Relaxed structures: amorphous SiO2/HfO2 with an oxide layer of 75% Ba and 25% Pr

Each slab has the added oxide between SiO2 below and HfO2 above. Learned potentials melted, quenched and relaxed it. DFT then relaxed only its middle, for up to 12 steps.

A slab (Ba6Hf24O105Pr2Si24), relaxed in r2SCAN:
161
Lattice="10.5 0 0 0 10.5 0 0 0 30" pbc="T T F"
O 3.771 7.743 5.398
O 9.585 5.311 5.501
O 9.465 2.635 5.624
O 9.933 0.17 5.676
O 1.26 6.575 5.675
O 5.697 9.625 5.678
O 1.648 9.165 5.775
O 7.476 1.032 6.038
Si 2.315 7.725 6.094
O 9.752 8.157 6.054
Si 10.224 6.617 6.239
O 6.062 6.858 6.169
Si 5.131 8.196 6.185
Si 9.016 1.282 6.392
O 4.958 1.707 6.375
Si 9.757 3.975 6.429
Si 0.182 9.459 6.391
Si 6.038 0.501 6.501
O 5.662 4.224 6.743
O 0.708 3.971 7.146
Si 4.71 3.021 7.313
O 3.136 3.356 7.341
Si 5.891 5.716 7.343
O 8.655 4.036 7.618
O 2.402 7.455 7.704
O 9.818 6.382 7.811
O 4.741 8.423 7.755
O 9.345 1.273 8.013
O 0.458 9.829 7.967
O 6.136 0.165 8.061
Si 1.774 3.389 8.211
O 4.539 5.926 8.234
O 7.151 5.95 8.332
Si 8.667 5.42 8.452
Si 3.788 7.325 8.511
O 1.317 1.88 8.642
Si 0.189 0.711 8.801
O 5.104 2.772 8.857
O 1.906 4.238 9.576
Si 6.105 10.367 9.609
O 6.906 9.006 9.985
O 8.899 5.363 10.065
O 3.701 7.672 10.065
O 4.555 10.23 10.136
O 6.822 1.216 10.188
O 10.317 0.488 10.348
Si 5.949 2.598 10.268
O 6.711 4.014 10.422
Si 7.619 5.173 11.093
Si 3.94 9.023 11.055
Si 1.807 3.892 11.171
O 6.808 6.583 11.214
O 1.098 2.482 11.416
Si 6.815 8.221 11.439
Si 10.376 1.465 11.71
O 5.238 2.278 11.688
Ba 0.03 8.518 11.709
O 3.251 3.73 11.845
O 9.101 2.474 11.876
O 1.17 5.209 11.868
O 5.277 8.563 11.949
O 2.628 9.107 11.898
O 7.936 8.772 12.396
O 8.07 4.74 12.573
Ba 3.986 6.275 12.69
O 0.015 0.486 12.943
Si 4.304 2.942 12.852
Si 8.873 3.466 13.196
Si 0.771 5.402 13.503
O 0.049 6.826 13.573
O 3.704 1.703 13.732
O 4.975 4.094 13.703
O 10.314 4.063 13.754
Ba 7.167 0.313 13.965
O 8.314 2.573 14.375
O 2.076 5.371 14.424
O 4.72 7.311 14.776
Si 3.897 1.212 15.334
Ba 0.256 1.699 15.264
Ba 1.054 8.132 15.548
O 3.747 10.089 15.484
O 9.403 9.995 15.684
O 5.372 1.714 15.779
Ba 4.341 4.869 16.067
O 2.72 1.976 16.172
Hf 4.752 8.405 16.296
O 6.545 9.555 16.355
O 3.033 7.394 16.999
Hf 8.349 9.094 17.011
O 9.579 7.444 17.14
O 5.953 6.922 17.22
Pr 6.262 1.471 17.93
O 8.402 0.118 18.392
O 4.673 3.335 18.489
O 0.752 0.536 18.636
O 4.384 0.465 18.559
Pr 2.671 1.921 18.57
O 8.094 2.867 18.727
O 0.56 3.175 18.69
O 1.004 8.484 18.795
O 4.526 8.519 18.815
Hf 2.749 7.372 18.967
O 7.924 8.08 18.982
Hf 6.014 7.12 19.146
Hf 9.951 7.143 19.085
Hf 9.695 1.643 19.185
O 1.271 5.967 19.245
O 4.142 6.032 19.555
O 6.517 5.357 19.899
O 9.421 5.416 20.007
O 6.366 0.311 20.23
Hf 4.656 4.222 20.237
Hf 7.921 4.046 20.335
Hf 0.78 4.325 20.268
Hf 4.496 9.937 20.301
Hf 7.938 9.629 20.389
Hf 1.023 9.82 20.362
O 2.692 0.454 20.545
O 2.696 3.498 20.597
O 9.658 0.339 20.703
O 9.79 8.285 20.791
O 2.714 8.394 20.791
O 6.207 3.029 20.879
O 9.724 2.981 20.857
O 6.195 8.34 20.866
O 0.962 4.259 22.471
O 4.468 4.258 22.464
O 7.966 4.259 22.467
O 0.967 9.509 22.481
O 4.469 9.51 22.481
O 7.97 9.512 22.482
O 0.966 1.732 22.668
O 4.467 1.73 22.667
O 7.967 1.731 22.675
O 0.968 6.983 22.668
O 4.468 6.984 22.664
O 7.967 6.986 22.669
Hf 2.717 2.848 22.951
Hf 6.216 2.846 22.953
Hf 9.716 2.849 22.956
Hf 2.718 8.101 22.962
Hf 6.217 8.101 22.961
Hf 9.718 8.102 22.963
Hf 4.467 5.511 24.049
Hf 0.967 0.266 24.063
Hf 4.466 0.265 24.064
Hf 7.967 0.263 24.067
Hf 0.966 5.512 24.055
Hf 7.965 5.51 24.053
O 2.718 4.219 24.42
O 6.215 4.217 24.422
O 9.713 4.219 24.428
O 2.717 9.471 24.435
O 6.218 9.469 24.437
O 9.72 9.471 24.438
O 2.717 1.415 24.485
O 6.213 1.412 24.488
O 9.718 1.414 24.489
O 2.719 6.659 24.482
O 6.215 6.658 24.482
O 9.716 6.659 24.483

A slab (Ba6Hf24O105Pr2Si24), relaxed in r2SCAN:
161
Lattice="10.5 0 0 0 10.5 0 0 0 30" pbc="T T F"
O 0.125 0.099 5.421
O 0.422 7.996 5.478
O 2.744 9.601 5.628
O 8.546 9.056 5.724
O 8.246 1.367 5.845
Si 1.164 9.407 5.886
O 7.656 3.997 6.029
O 8.871 6.288 5.988
Si 9.131 0.048 6.127
Si 9.46 7.758 6.208
O 4.395 0.877 6.577
O 6.388 6.367 6.564
O 4.925 8.612 6.642
Si 7.792 2.586 6.835
Si 7.702 5.45 6.764
Si 3.871 9.848 6.812
O 3.899 6.18 7.285
Si 5.206 7.167 7.325
O 3.931 3.467 7.389
O 6.352 2.299 7.488
O 1.158 9.436 7.498
Si 4.771 2.083 7.62
O 9.624 7.905 7.844
O 9.299 10.493 7.757
O 8.867 2.793 8.046
Si 3.706 4.853 8.22
Si 10.282 9.322 8.304
O 7.91 5.144 8.369
O 3.472 9.816 8.4
O 2.251 5.004 8.919
O 5.641 7.363 8.89
O 4.45 1.598 9.134
Si 8.786 3.986 9.157
O 4.816 4.926 9.393
O 10.262 4.49 9.595
Si 3.851 0.206 9.689
O 10.414 9.29 9.881
Si 1.286 4.629 10.145
Si 5.142 6.34 10.134
O 7.932 3.688 10.49
O 2.542 0.403 10.585
Ba 7.465 8.745 10.569
O 4.993 10.026 10.606
O 3.785 7.043 10.719
O 1.767 3.257 10.845
O 6.49 5.995 11
O 1.471 5.837 11.234
Si 7.212 4.629 11.648
Si 10.156 9.272 11.554
O 9.163 10.49 11.791
O 9.495 7.856 11.92
Si 2.888 6.375 11.958
Si 2.179 0.053 12.132
O 6.032 3.665 12.227
O 1.124 9.36 12.24
Si 5.023 9.693 12.239
O 3.95 5.195 12.278
Si 1.941 2.917 12.446
O 5.611 8.234 12.358
O 1.426 1.378 12.675
O 8.292 5.023 12.748
O 6.095 0.254 12.829
O 3.527 9.982 12.835
O 3.519 2.796 12.861
Si 4.655 3.95 13.071
Ba 9.148 2.147 13.251
O 1.005 3.88 13.294
O 2.373 7.058 13.295
Pr 10.382 6.188 13.525
Ba 6.269 6.763 14.445
Si 6.291 0.32 14.472
O 4.96 4.337 14.574
O 7.567 1.194 14.834
O 4.942 1.118 14.981
O 0.061 8.15 15.139
O 6.225 9.361 15.127
O 2.333 0.401 15.324
Pr 2.375 8.533 15.388
O 0.372 5.391 15.585
O 8.551 6.543 15.694
Ba 2.465 4.101 15.809
Si 3.718 0.762 16.037
Si 9.382 7.871 16.235
O 8.998 3.27 16.263
Ba 6.344 2.901 16.533
O 8.457 9.147 16.498
O 2.918 6.521 16.68
O 5.577 7.371 16.753
O 3.729 2.101 16.944
Hf 9.477 4.996 16.922
O 4.188 9.936 16.878
Ba 9.665 0.857 17.335
Hf 6.437 9.127 17.261
O 1.707 8.755 17.623
O 9.966 7.298 17.7
O 6.388 5.048 17.89
O 6.984 0.596 18.099
O 0.729 4.741 18.128
Hf 4.606 6.176 18.117
O 3.579 4.452 18.234
Hf 1.555 6.788 18.198
O 1.984 0.901 18.593
O 7.615 8.134 18.738
O 5.153 8.769 18.947
Hf 3.221 9.555 18.855
Hf 3.552 2.514 18.988
O 8.794 4.675 18.969
O 3.11 7.292 19.264
O 4.504 0.721 19.448
O 5.513 3.001 19.403
O 10.299 2.401 19.614
O 10.152 9.8 19.722
Hf 6.856 4.588 19.77
Hf 9.425 7.949 19.799
Hf 6.429 1.131 19.953
Hf 10.44 4.333 19.967
O 5.457 6.128 20.021
O 0.362 6.52 20.012
Hf 0.921 0.869 20.294
Hf 6.324 7.959 20.309
O 2.292 2.733 20.535
O 7.646 2.767 20.558
O 7.936 6.538 20.608
O 2.363 9.854 20.61
O 7.264 9.822 20.655
O 4.15 1.073 22.159
O 9.402 1.075 22.17
O 4.15 4.58 22.164
O 9.402 4.577 22.171
O 4.15 8.073 22.161
O 9.403 8.072 22.17
O 1.623 1.073 22.357
O 6.875 1.074 22.36
O 1.621 4.577 22.351
O 6.876 4.575 22.361
O 1.62 8.071 22.357
O 6.874 8.075 22.363
Hf 2.739 2.826 22.638
Hf 2.741 6.324 22.643
Hf 2.738 9.822 22.64
Hf 7.992 2.824 22.651
Hf 7.992 6.326 22.654
Hf 7.99 9.825 22.653
Hf 5.401 1.073 23.745
Hf 5.404 4.575 23.748
Hf 5.4 8.074 23.749
Hf 0.158 1.073 23.751
Hf 0.158 4.574 23.752
Hf 0.155 8.072 23.755
O 4.107 2.825 24.113
O 9.362 2.824 24.125
O 4.106 6.333 24.122
O 9.36 6.33 24.131
O 4.107 9.826 24.113
O 9.363 9.826 24.124
O 1.305 2.827 24.168
O 6.549 2.824 24.172
O 1.304 6.319 24.175
O 6.548 6.323 24.176
O 1.306 9.821 24.174
O 6.549 9.825 24.176

A slab (Ba6Hf24O105Pr2Si24), relaxed in r2SCAN:
161
Lattice="10.5 0 0 0 10.5 0 0 0 29" pbc="T T F"
O 7.008 1.477 5.019
O 7.602 4.289 5.052
O 7.91 9.407 5.104
O 3.692 1.853 5.219
O 3.615 4.779 5.32
O 8.846 6.849 5.277
O 2.352 7.379 5.395
O 5.194 10.15 5.423
O 0.074 8.82 5.628
O 2.514 9.981 5.721
Si 6.789 10.482 5.663
Si 7.038 2.917 5.789
Si 9.007 8.393 5.83
Si 7.943 5.652 5.924
Si 3.836 0.393 5.973
Si 3.943 3.288 5.974
Si 2.973 6.073 6.142
Si 1.629 8.667 6.115
O 6.534 6.389 6.237
O 5.534 3.272 6.33
O 1.665 5.462 6.893
O 8.116 2.613 6.955
O 4.109 6.675 7.148
O 2.869 3.189 7.203
O 8.678 5.124 7.288
O 6.96 10.434 7.284
O 8.649 8.45 7.428
O 0.127 3.354 7.507
O 3.984 0.674 7.579
Si 5.672 6.67 7.568
Si 1.584 4.051 7.671
O 1.655 8.47 7.742
Si 9.042 3.619 7.803
Si 7.398 9.168 8.204
O 6.181 8.06 8.264
O 5.913 5.393 8.536
Si 3.77 0.759 9.153
O 1.614 4.43 9.287
Si 2.263 8.56 9.266
O 8.717 3.62 9.37
O 2.659 10.146 9.591
O 3.611 7.765 9.688
O 7.753 9.336 9.735
O 8.816 1.176 9.779
O 3.301 2.214 9.794
O 5.223 0.885 9.942
Si 6.128 5.186 10.13
O 1.12 7.983 10.248
O 5.756 3.597 10.421
Si 9.159 2.57 10.493
Si 8.665 10.299 10.594
Si 4.738 2.32 10.687
Si 0.935 4.254 10.746
O 7.591 5.653 10.657
O 0.256 2.723 10.827
O 10.178 9.88 10.848
O 10.162 5.201 11.034
O 5.095 6.048 11.009
Si 4.14 7.373 11.22
Si 0.201 8.462 11.495
Si 8.846 5.945 11.691
O 9.376 7.512 11.698
O 8.334 2.613 11.899
O 1.931 4.326 12.019
O 2.844 6.782 11.984
O 4.836 8.543 12.034
O 7.95 10.495 12.03
O 4.398 2.19 12.215
Ba 1.995 0.974 12.392
Si 8.072 1.346 12.943
O 0.834 8.897 12.889
Si 2.452 5.601 13.021
O 8.439 5.448 13.145
Ba 5.879 3.975 13.399
O 6.694 1.408 13.736
O 3.694 5.132 13.921
O 1.214 6.092 13.936
Pr 6.013 9.445 13.887
O 9.159 1.333 14.104
Ba 10.195 4.087 14.558
O 7.86 8.362 14.617
O 1.784 1.709 14.705
Pr 10.046 8.107 14.776
O 4.937 8.342 15.556
Hf 7.733 1.545 15.81
O 6.923 3.261 15.774
O 6.037 0.364 16.011
Ba 2.887 6.591 16.105
O 9.877 6.221 16.201
Ba 6.91 6.552 16.267
Hf 1.113 1.231 16.404
O 9.709 2.268 16.389
O 10.472 9.91 16.451
Ba 4.504 2.587 17.162
Hf 4.955 9.542 17.282
O 2.763 0.533 17.498
O 1.374 2.922 17.512
O 3.488 4.759 17.685
O 8.181 0.937 17.865
O 8.54 4.498 17.942
O 3.526 8.275 17.902
O 6.445 8.513 17.962
Hf 9.94 6.105 18.199
O 8.962 7.923 18.156
Hf 9.9 2.896 18.333
O 1.334 6.638 18.335
Hf 9.714 9.851 18.369
O 5.417 0.408 18.759
O 0.223 1.103 18.906
O 6.341 6.127 19.047
O 6.145 2.94 19.169
O 0.318 4.474 19.195
Hf 2.364 4.525 19.237
O 0.859 9.279 19.299
Hf 2.191 0.775 19.465
Hf 7.024 1.135 19.529
Hf 7.396 7.788 19.534
Hf 2.416 7.954 19.475
Hf 7.285 4.479 19.557
O 3.027 2.631 19.859
O 8.606 2.707 20.012
O 8.711 6.21 20.033
O 8.281 9.761 19.961
O 3.239 6.174 20.093
O 3.31 9.752 20.101
O 7.318 0.943 21.67
O 2.069 0.96 21.67
O 7.319 4.444 21.664
O 2.069 4.454 21.663
O 7.318 7.946 21.668
O 2.068 7.962 21.667
O 4.598 0.951 21.863
O 9.848 0.953 21.866
O 4.598 4.451 21.86
O 9.848 4.451 21.866
O 4.598 7.954 21.861
O 9.846 7.956 21.867
Hf 3.483 2.702 22.149
Hf 3.486 6.203 22.145
Hf 8.734 2.7 22.151
Hf 8.736 6.2 22.151
Hf 3.481 9.703 22.152
Hf 8.732 9.703 22.154
Hf 6.071 4.446 23.249
Hf 6.067 0.946 23.254
Hf 0.819 0.956 23.257
Hf 0.823 4.453 23.252
Hf 6.069 7.947 23.253
Hf 0.821 7.956 23.254
O 2.116 2.709 23.625
O 7.363 2.695 23.622
O 2.119 6.206 23.618
O 7.368 6.19 23.623
O 2.114 9.707 23.627
O 7.363 9.691 23.628
O 4.922 2.699 23.677
O 10.173 2.705 23.682
O 4.925 6.2 23.674
O 10.178 6.205 23.677
O 4.921 9.699 23.68
O 10.171 9.708 23.683

A slab (Ba6Hf24O105Pr2Si24), relaxed in r2SCAN:
161
Lattice="10.5 0 0 0 10.5 0 0 0 30" pbc="T T F"
O 0.666 5.363 5.329
O 9.705 2.914 5.411
O 2.442 7.147 5.699
O 10.183 0.298 5.838
O 4.953 0.424 5.77
O 7.594 1.298 5.849
O 0.193 8.203 5.935
O 2.316 9.972 5.936
Si 10.303 4.247 6.145
Si 9.18 1.547 6.188
O 4.221 5.457 6.177
Si 0.956 6.766 6.152
O 5.508 2.968 6.305
O 6.653 5.391 6.442
O 4.506 8.368 6.397
Si 0.749 9.684 6.401
Si 6.073 1.426 6.452
Si 3.874 9.891 6.472
O 9.153 5.271 6.603
Si 3.725 6.947 6.635
Si 5.353 4.503 6.822
Si 7.882 5.614 7.448
O 0.578 3.699 7.466
O 9.308 1.839 7.786
O 0.909 6.389 7.752
O 6.154 0.969 8.017
O 0.769 9.697 8.034
O 3.804 10.355 8.037
O 7.91 7.113 8.098
O 3.369 6.848 8.231
O 5.13 4.514 8.443
Si 10.492 2.656 8.561
O 7.689 4.542 8.669
O 1.204 1.643 8.939
Si 2.011 6.292 8.937
Si 4.909 0.551 8.986
Si 0.971 0.084 9.386
Si 6.318 4.536 9.543
O 4.237 1.936 9.596
O 2.019 4.893 9.706
Si 7.518 7.096 9.727
O 9.964 3.403 9.867
O 1.696 7.427 10.056
O 6.364 6.013 10.194
O 6.905 8.474 10.189
O 2.217 10.004 10.284
O 5.393 10.377 10.345
O 10.178 0.11 10.351
O 6.234 3.323 10.615
O 8.826 6.69 10.611
O 4.194 8.184 10.648
Si 2.631 8.519 10.799
Si 4.718 2.677 10.96
Si 5.614 8.943 11.079
O 3.945 4.105 11.236
Si 2.421 4.54 11.238
Si 10.378 3.334 11.414
O 1.49 3.27 11.665
Si 9.767 0.442 11.917
O 9.706 2.107 12.138
O 9.855 4.684 12.08
Si 9.204 6.139 12.07
O 8.226 0.113 12.161
O 4.688 1.853 12.305
O 2.165 5.752 12.273
O 2.266 8.348 12.394
O 10.349 7.15 12.622
O 5.806 8.79 12.64
Si 1.436 7.063 12.978
O 0.312 10.406 12.984
O 7.973 6.084 13.115
Ba 7.09 2.139 13.26
Ba 2.665 0.872 13.686
Ba 8.312 8.849 13.821
Ba 4.558 6.914 14.2
O 1.661 6.908 14.533
Si 7.784 5.36 14.674
O 8.584 3.966 14.803
O 6.222 5.095 14.926
O 3.833 9.267 15.423
O 6.278 0.997 15.508
O 2.458 2.917 15.473
O 8.499 6.469 15.65
Ba 0.434 4.68 15.786
O 10.071 8.883 15.873
O 6.979 8.723 16.283
Hf 5.387 10.001 16.399
Pr 1.799 8.363 16.482
O 3.22 6.483 16.771
Ba 6.893 3.033 16.977
Hf 8.764 8.029 16.977
O 4.034 0.961 17.346
Hf 2.724 2.496 17.316
O 0.872 1.671 17.471
O 10.497 6.704 17.523
O 4.349 3.713 18.085
O 1.768 4.281 18.449
Hf 3.443 5.573 18.424
O 5.234 9.477 18.417
O 9.159 9.497 18.438
O 1.515 9.596 18.546
O 8.912 4.259 18.558
Hf 10.414 0.625 18.829
O 8.602 1.596 18.917
Hf 9.845 5.918 19.173
O 8.196 7.112 19.17
Hf 4.365 0.575 19.331
O 5.322 5.722 19.252
O 2.807 1.852 19.579
O 2.999 7.193 19.604
O 5.728 1.935 19.665
Hf 5.288 3.819 20.127
Pr 5.407 7.886 20.099
Hf 8.843 3.08 20.172
Hf 1.757 8.601 20.234
O 0.154 2.041 20.315
Hf 1.696 3.324 20.303
Hf 8.863 8.715 20.268
O 0.1 7.384 20.357
O 10.478 4.562 20.703
O 3.558 9.727 20.708
O 0.018 9.924 20.722
O 7.143 4.241 20.752
O 3.437 4.435 20.751
O 7.098 9.474 20.765
O 1.79 3.276 22.406
O 5.292 3.274 22.401
O 8.791 3.278 22.401
O 1.798 8.527 22.388
O 5.292 8.525 22.399
O 8.791 8.527 22.392
O 1.796 0.556 22.585
O 5.297 0.553 22.598
O 8.794 0.555 22.592
O 1.798 5.802 22.59
O 5.295 5.801 22.591
O 8.795 5.805 22.589
Hf 0.044 4.69 22.886
Hf 3.546 4.686 22.885
Hf 7.045 4.688 22.88
Hf 0.045 9.942 22.871
Hf 3.544 9.939 22.877
Hf 7.045 9.939 22.882
Hf 1.794 2.021 23.986
Hf 5.296 2.025 23.987
Hf 8.795 2.026 23.985
Hf 1.798 7.278 23.974
Hf 5.296 7.272 23.982
Hf 8.796 7.277 23.977
O 0.046 8.573 24.342
O 0.047 0.878 24.402
O 3.541 0.876 24.405
O 7.048 0.876 24.413
O 0.038 3.322 24.363
O 3.545 3.318 24.361
O 7.043 3.319 24.356
O 0.047 6.133 24.404
O 3.547 6.128 24.407
O 7.046 6.126 24.405
O 3.539 8.57 24.352
O 7.048 8.568 24.354

A slab (Ba6Hf24O105Pr2Si24), relaxed in r2SCAN:
161
Lattice="10.5 0 0 0 10.5 0 0 0 30" pbc="T T F"
O 9.567 7.525 5.231
O 6.724 8.22 5.21
O 1.742 6.793 5.687
O 4.538 7.1 5.731
Si 8.147 7.855 5.999
Si 5.357 8.448 6.148
Si 0.199 6.823 6.209
O 7.968 3.675 6.38
O 10.166 5.298 6.459
Si 3.17 6.574 6.459
O 4.016 9.436 6.49
O 6.979 1.038 6.672
O 5.403 3.307 6.66
O 3.407 5.007 6.711
O 7.877 6.436 6.844
O 8.493 9.266 6.781
Si 6.842 2.643 7.008
Si 8.683 5.002 7.065
O 6.141 8.973 7.505
Si 7.304 10.127 7.493
Si 4.506 4.257 7.626
O 0.11 7.643 7.611
O 3.148 7.397 7.864
Si 3.329 9.028 7.938
O 1.824 9.548 8.188
O 5.345 5.358 8.54
O 6.963 2.756 8.617
O 3.683 3.305 8.637
O 8.854 4.557 8.638
Si 0.592 8.653 8.775
O 7.638 0.006 9.019
O 9.391 1.949 9.265
O 4.172 9.455 9.254
O 10.077 9.801 9.258
Si 8.372 3.218 9.393
Si 9.035 0.401 9.778
Si 4.947 5.753 10.064
O 0.951 7.835 10.097
Si 3.217 3.607 10.183
O 5.144 7.326 10.17
O 1.667 3.234 10.263
O 3.438 5.242 10.318
Si 4.417 8.646 10.654
Ba 5.871 1.506 10.945
O 7.976 3.333 10.951
O 5.92 5.057 11.116
O 8.515 0.302 11.313
O 3.968 2.802 11.319
O 10.27 4.285 11.364
O 3.07 8.442 11.461
Si 1.475 8.276 11.567
Si 1.042 3.376 11.746
O 5.403 9.354 11.759
Si 8.878 4.148 12.127
O 0.847 9.681 12.062
O 8.204 5.61 12.243
O 0.785 1.878 12.313
Si 6.602 5.487 12.536
O 1.143 7.042 12.525
O 1.931 4.347 12.734
O 6.16 7.005 12.833
Si 8.12 0.233 12.954
Si 0.646 0.461 13.133
Si 5.941 8.553 13.142
O 7.071 1.385 13.296
O 7.385 9.294 13.391
O 9.062 3.377 13.483
Si 1.733 5.821 13.482
O 9.58 0.205 13.609
O 6.351 4.344 13.607
O 3.242 6.326 13.901
O 1.521 0.32 14.408
Ba 3.9 3.151 14.424
O 4.884 8.53 14.367
O 0.58 5.694 14.553
Hf 7.6 3.059 14.905
Ba 10.329 8.172 14.891
Si 3.722 7.459 15.046
O 2.446 8.315 15.46
O 8.318 1.441 15.913
O 3.758 1.357 15.999
O 6.018 3.252 16.12
O 2.546 4.47 16.115
O 8.374 4.281 16.222
O 4.428 6.667 16.273
Pr 0.175 4.581 16.59
Pr 2.322 10.402 16.664
Ba 5.901 0.669 16.817
O 10.201 6.814 17.049
O 10.34 9.656 17.019
O 0.442 2.191 17.372
Hf 9.408 0.811 17.465
Hf 3.407 5.362 17.549
Ba 6.911 7.865 17.763
Hf 6.973 3.959 17.872
O 4.318 9.474 17.971
O 7.91 10.454 18.435
O 2.371 6.844 18.504
O 5.019 4.667 18.554
Hf 0.181 7.87 18.591
O 6.648 2.31 18.709
O 1.763 4.38 18.737
O 7.622 5.723 18.82
O 9.177 3.718 18.87
O 1.701 9.29 18.928
Hf 0.577 2.774 19.345
O 8.898 8.275 19.272
Hf 3.629 8.313 19.42
O 5.335 7.236 19.504
O 10.104 0.961 19.627
O 2.199 1.703 19.874
O 0.035 6.391 20.029
Hf 8.813 5.12 20.286
Hf 8.599 9.959 20.308
Ba 4.939 1.536 20.44
Hf 1.843 5.517 20.524
Hf 5.125 5.527 20.54
Hf 1.522 10.485 20.557
O 3.338 6.761 20.889
O 3.356 9.639 20.936
O 0.135 4.024 20.982
O 3.54 4.22 20.958
O 6.9 4.463 20.989
O 6.888 9.556 21.036
O 10.453 9.331 21.067
O 5.203 0.204 22.648
O 8.696 0.21 22.649
O 1.699 5.452 22.644
O 5.194 5.455 22.646
O 8.695 5.457 22.643
O 1.691 0.203 22.651
O 1.697 2.923 22.84
O 5.196 2.925 22.836
O 8.696 2.93 22.844
O 1.694 8.175 22.841
O 5.195 8.177 22.845
O 8.695 8.18 22.84
Hf 3.446 4.041 23.127
Hf 6.945 4.044 23.126
Hf 10.447 4.042 23.126
Hf 3.445 9.289 23.131
Hf 6.945 9.295 23.133
Hf 10.445 9.295 23.133
Hf 1.695 1.456 24.234
Hf 5.197 1.458 24.231
Hf 8.695 1.457 24.235
Hf 1.694 6.703 24.23
Hf 5.194 6.704 24.232
Hf 8.694 6.707 24.228
O 3.448 0.16 24.601
O 6.949 0.163 24.609
O 10.443 0.162 24.609
O 3.446 5.408 24.602
O 6.944 5.412 24.601
O 10.447 5.411 24.598
O 3.446 2.603 24.657
O 6.943 2.606 24.655
O 10.447 2.605 24.658
O 3.442 7.851 24.66
O 6.945 7.853 24.658
O 10.443 7.852 24.657

A slab (Ba6Hf24O105Pr2Si24), relaxed in r2SCAN:
161
Lattice="10.5 0 0 0 10.5 0 0 0 30" pbc="T T F"
O 8.241 4.316 5.375
O 5.349 4.508 5.507
O 0.232 5.026 5.494
O 10.277 2.437 5.896
O 2.716 5.594 5.908
O 0.695 7.567 5.964
Si 9.689 3.949 6.08
O 0.072 10.287 6.143
Si 6.854 4.629 6.189
O 8.18 1.117 6.336
Si 1.188 6.043 6.311
O 2.595 9.152 6.323
Si 3.985 4.705 6.433
O 5.634 1.477 6.556
Si 0.996 9.025 6.631
Si 9.772 1.103 6.694
O 3.477 3.138 6.671
O 6.851 6.189 6.699
O 5.046 8.304 7.136
Si 7.044 1.832 7.251
O 6.988 3.467 7.341
Si 4.295 1.884 7.368
Si 3.743 9.258 7.472
Si 5.669 6.847 7.638
O 3.729 0.395 7.686
O 9.613 4.097 7.707
O 4.532 5.652 7.683
O 0.929 5.877 7.922
O 0.747 9.041 8.242
O 9.845 1.242 8.346
O 7.288 1.22 8.747
Si 10.188 5.199 8.746
O 4.702 2.615 8.753
O 3.22 8.6 8.865
O 8.946 6.193 9.03
O 6.398 7.083 9.063
Si 8.778 1.034 9.521
Si 1.734 9.126 9.505
O 6.698 4.54 9.586
Si 5.431 3.545 9.936
Si 7.451 6.075 9.905
O 2.022 0.079 10.13
O 9.046 10.046 10.053
O 0.262 4.79 10.196
Ba 5.925 9.402 10.358
O 4.145 4.307 10.558
O 0.786 8.369 10.598
O 8.989 2.118 10.699
O 8.561 7.691 10.906
Si 9.669 8.79 10.948
O 5.864 2.401 11.032
O 2.757 2.188 11.403
O 6.899 6.069 11.454
Si 2.693 0.594 11.55
O 4.352 7.069 11.749
Si 3.332 3.667 11.824
Si 0.479 5.01 11.802
O 4.013 10.258 11.861
O 2.001 4.559 12.145
O 7.013 0.315 12.16
Si 9.112 2.541 12.261
Si 6.408 1.769 12.419
Si 5.767 6.814 12.416
O 9.972 3.878 12.477
O 9.865 9.36 12.471
O 0.254 6.32 12.677
O 6.35 8.349 12.739
O 1.619 0.204 12.757
O 7.629 2.82 12.897
O 4.218 3.596 13.109
O 9.812 1.419 13.2
Ba 2.572 8.009 13.153
Si 0.118 10.489 13.379
O 5.589 1.496 13.803
O 5.998 6.109 13.826
Ba 8.518 7.185 13.919
Hf 5.815 9.894 13.93
Pr 5.792 4.006 14.717
O 4.139 9.527 14.782
O 0.103 10.033 14.881
Ba 1.043 4.367 15.063
O 7.042 9.574 15.445
O 3.625 4.362 15.625
O 8.289 5.158 15.806
Ba 8.706 1.138 15.932
Ba 3.451 1.323 15.904
O 6.053 2.361 16.413
O 0.915 2.312 16.535
O 5.863 5.644 16.584
O 1.833 5.852 16.959
Si 7.406 5.466 17.131
Hf 3.923 5.518 17.16
Pr 6.332 9.036 17.705
O 7.793 6.896 17.894
O 4.475 7.473 18.011
O 4.727 0.564 18.184
O 7.375 0.705 18.151
O 7.334 4.15 18.177
O 9.957 0.413 18.298
Hf 6.06 2.317 18.349
O 4.474 3.906 18.254
O 9.969 4.068 18.329
Hf 0.623 2.256 18.477
O 0.002 7.54 18.523
Hf 0.829 5.583 18.672
O 1.979 0.748 18.882
Hf 0.743 9.391 18.909
O 1.837 3.642 19.273
O 2.624 5.969 19.495
O 7.741 9.086 19.646
O 2.493 8.948 19.73
Hf 8.705 7.307 19.844
Hf 3.698 0.311 19.869
Hf 8.54 0.537 19.856
Hf 8.572 4.029 19.93
Hf 3.945 7.481 19.924
O 7.412 2.322 20.045
Hf 3.615 4.125 20.035
O 4.556 2.217 20.314
O 9.982 2.173 20.314
O 7.662 5.743 20.305
O 10.191 5.722 20.409
O 4.957 9.248 20.371
O 4.863 5.712 20.482
O 10.147 9.378 20.462
O 3.655 0.479 22.067
O 8.905 0.482 22.069
O 3.657 3.986 22.068
O 8.907 3.979 22.069
O 3.656 7.481 22.068
O 8.906 7.483 22.068
O 0.933 0.479 22.265
O 6.186 0.482 22.265
O 0.937 3.98 22.264
O 6.185 3.981 22.266
O 0.935 7.476 22.265
O 6.185 7.482 22.264
Hf 5.074 2.23 22.549
Hf 10.322 2.231 22.551
Hf 5.071 5.731 22.551
Hf 10.322 5.728 22.552
Hf 5.071 9.232 22.55
Hf 10.321 9.228 22.55
Hf 2.408 0.479 23.652
Hf 7.66 0.481 23.656
Hf 2.409 3.98 23.655
Hf 7.659 3.98 23.655
Hf 2.409 7.478 23.655
Hf 7.657 7.481 23.654
O 3.705 2.232 24.02
O 8.956 2.234 24.026
O 3.705 5.733 24.027
O 8.953 5.731 24.023
O 3.706 9.23 24.025
O 8.957 9.231 24.027
O 1.264 2.23 24.078
O 6.513 2.23 24.08
O 1.262 5.729 24.081
O 6.512 5.732 24.078
O 1.264 9.229 24.075
O 6.514 9.233 24.078
